Relaxed point defects in Sr2NBr (R-3m)

Each is one defect in a periodic cell, named by the atoms that it adds and removes. Nearby atoms may have rearranged, and its site needn't be the most stable one. Unless it was free, the lattice is the bulk crystal's, which may come from another functional.

Se in place of one Br atom (Br11N12SeSr24, charge +1), loosely relaxed in r2SCAN:
48
Lattice="-7.8644 2.2702 -7.327 -1.9661 -7.9459 -7.327 -9.8305 1.1351 7.327" pbc="T T T"
Br -9.765 -3.417 -10.883
Sr -5.982 -5.617 -8.674
Sr -7.854 -2.201 -8.655
Sr -9.8 -5.607 -8.613
Sr -11.723 -2.243 -8.634
N -4.108 -4.419 -7.441
N -9.764 -0.961 -7.354
N -15.634 -4.525 -7.336
N -11.758 -4.497 -7.317
N -7.886 -4.495 -7.303
Sr -3.918 -6.646 -6.052
Sr -13.679 -3.37 -6.002
Sr -5.924 -3.337 -6.013
Sr -7.817 0.005 -5.975
Sr -11.698 0.099 -6.001
Sr -7.874 -6.698 -5.905
Sr -9.804 -3.434 -5.891
Sr -17.4 -3.637 -5.692
Br -13.947 -5.693 -3.766
Br -5.767 -5.634 -3.685
Br -3.889 -2.318 -3.716
Br -11.777 -2.094 -3.701
Br -9.756 1.26 -3.724
Se -9.818 -5.617 -3.646
Br -15.651 -2.185 -3.65
Br -7.83 -2.191 -3.648
Br -5.904 1.038 -3.603
Br -13.652 1.204 -3.638
Sr -12.017 -4.505 -1.779
Sr -7.735 -4.656 -1.464
Sr -13.769 -1.069 -1.363
Sr -2.032 -1.117 -1.446
Sr -9.774 -0.872 -1.439
Sr -15.655 2.425 -1.408
Sr -5.863 -1.117 -1.332
Sr -11.712 2.297 -1.312
N -11.722 -0.06 -0.064
N -11.501 -6.371 0.013
N -5.917 -3.366 0.003
N -7.843 -0.036 0.014
N -3.834 0.029 -0.045
N -15.76 0.125 0.006
N -11.37 -5.042 0.433
Sr -11.858 -2.603 1.205
Sr -13.702 1.05 1.274
Sr -7.626 -2.124 1.441
Sr -9.763 1.131 1.445
Br -9.839 -1.2 3.614

Se in place of one Br atom (Br11N12SeSr24, charge +3), loosely relaxed in r2SCAN:
48
Lattice="-7.8644 2.2702 -7.327 -1.9661 -7.9459 -7.327 -9.8305 1.1351 7.327" pbc="T T T"
Br -9.728 -3.38 -11.062
Sr -5.937 -5.614 -8.667
Sr -11.719 -2.26 -8.658
Sr -7.855 -2.197 -8.689
Sr -9.771 -5.559 -8.643
N -9.816 -1.054 -7.363
N -15.693 -4.469 -7.298
N -11.762 -4.471 -7.33
N -7.831 -4.481 -7.325
N -19.115 -4.078 -7.037
Sr -7.841 0.031 -6.053
Sr -4.018 -6.614 -5.962
Sr -13.631 -3.307 -5.967
Sr -5.965 -3.309 -6.02
Sr -11.673 0.083 -5.983
Sr -7.872 -6.646 -5.883
Sr -9.786 -3.38 -5.885
Sr -17.251 -3.478 -5.633
Br -13.915 -5.638 -3.72
Br -5.776 -5.621 -3.678
Br -4.048 -2.26 -3.727
Br -5.891 1.12 -3.654
Br -9.726 1.301 -3.724
Se -9.816 -5.585 -3.586
Br -15.571 -2.104 -3.599
Br -11.732 -2.125 -3.624
Br -7.849 -2.131 -3.647
Br -13.563 1.217 -3.633
Sr -12.01 -4.509 -1.654
Sr -7.675 -4.627 -1.509
Sr -2.175 -1.227 -1.54
Sr -15.532 2.312 -1.513
Sr -9.761 -0.769 -1.43
Sr -13.709 -1.063 -1.35
Sr -5.927 -1.078 -1.327
Sr -11.676 2.332 -1.287
N -13.685 -3.338 -0.031
N -5.953 -3.333 0.027
N -11.729 -0.015 0.007
N -7.841 0.018 0.03
N -15.719 0.122 -0.024
N -3.822 0.062 -0.009
Sr -13.755 1.159 1.306
Sr -11.959 -2.138 1.428
Sr -7.588 -2.031 1.496
Sr -9.746 1.223 1.476
Br -9.827 -1.142 3.637
N -10.16 1.095 6.92

Se in place of one Br atom (Br11N12SeSr24, atomic moments summing to 0.4 μB), loosely relaxed in r2SCAN:
48
Lattice="-7.8644 2.2702 -7.327 -1.9661 -7.9459 -7.327 -9.8305 1.1351 7.327" pbc="T T T"
Br -9.761 -3.406 -10.86
Sr -5.96 -5.607 -8.67
Sr -9.796 -5.598 -8.608
Sr -11.71 -2.22 -8.633
Sr -7.841 -2.193 -8.646
N -15.639 -4.494 -7.352
N -11.751 -4.477 -7.31
N -7.868 -4.485 -7.308
N -9.771 -1.001 -7.341
Sr -3.932 -6.698 -6.027
Sr -13.684 -3.357 -6.002
Sr -5.904 -3.317 -6.022
Sr -11.706 0.093 -6.004
Sr -7.818 0.058 -6.006
Sr -7.858 -6.698 -5.917
Sr -9.788 -3.405 -5.897
Sr -17.444 -3.597 -5.753
Br -13.925 -5.686 -3.758
Se -9.799 -5.612 -3.661
Br -5.769 -5.604 -3.672
Br -3.857 -2.301 -3.722
Br -15.653 -2.18 -3.662
Br -7.815 -2.162 -3.659
Br -11.768 -2.115 -3.689
Br -9.759 1.247 -3.7
Br -5.891 1.072 -3.62
Br -13.647 1.209 -3.644
Sr -11.973 -4.567 -1.734
Sr -7.748 -4.61 -1.454
Sr -13.745 -1.064 -1.368
Sr -1.974 -1.092 -1.383
Sr -9.773 -0.883 -1.4
Sr -15.663 2.431 -1.411
Sr -5.845 -1.096 -1.34
Sr -11.712 2.313 -1.319
N -13.924 -3.257 -0.122
N -11.724 0.015 -0.09
N -11.714 -6.615 0.04
N -5.881 -3.352 0.005
N -7.828 0.012 0.014
N -3.878 0.029 -0.046
N -15.732 0.118 -0.013
N -11.498 -5.235 0.447
Sr -11.848 -2.714 1.194
Sr -13.691 1.073 1.263
Sr -7.628 -2.105 1.413
Sr -9.771 1.15 1.438
Br -9.838 -1.193 3.611

Se in place of one Br atom (Br11N12SeSr24, charge +2, atomic moments summing to 1 μB), loosely relaxed in r2SCAN:
48
Lattice="-7.8644 2.2702 -7.327 -1.9661 -7.9459 -7.327 -9.8305 1.1351 7.327" pbc="T T T"
Br -9.739 -3.357 -11.04
Sr -5.923 -5.627 -8.662
Sr -7.853 -2.188 -8.677
Sr -9.779 -5.568 -8.631
Sr -11.727 -2.256 -8.646
N -9.812 -1.039 -7.351
N -11.747 -4.468 -7.325
N -7.822 -4.467 -7.326
N -15.638 -4.434 -7.295
N -19.143 -4.128 -7.014
Sr -3.958 -6.704 -6.02
Sr -13.626 -3.311 -5.972
Sr -5.924 -3.33 -6.026
Sr -7.846 -0.005 -6.025
Sr -11.722 0.092 -5.983
Sr -7.866 -6.672 -5.897
Sr -9.786 -3.392 -5.897
Sr -17.266 -3.395 -5.709
Br -13.87 -5.631 -3.709
Br -5.749 -5.625 -3.697
Br -4.042 -2.267 -3.74
Br -7.827 -2.142 -3.653
Br -5.887 1.169 -3.663
Br -9.736 1.265 -3.711
Se -9.8 -5.575 -3.582
Br -15.574 -2.117 -3.592
Br -11.744 -2.112 -3.627
Br -13.611 1.222 -3.615
Sr -11.932 -4.493 -1.627
Sr -7.66 -4.597 -1.505
Sr -2.235 -1.232 -1.535
Sr -15.604 2.375 -1.453
Sr -9.777 -0.825 -1.393
Sr -13.718 -1.046 -1.34
Sr -5.917 -1.05 -1.322
Sr -11.693 2.335 -1.29
N -0.38 -0.114 -0.434
N -13.659 -3.367 -0.047
N -5.914 -3.324 0.015
N -11.745 0.004 0.014
N -7.858 0.027 0.027
N -15.719 0.113 -0.008
N -3.905 0.067 -0.01
Sr -13.744 1.191 1.305
Sr -11.924 -2.141 1.406
Sr -7.607 -2.051 1.461
Sr -9.733 1.235 1.468
Br -9.832 -1.137 3.63
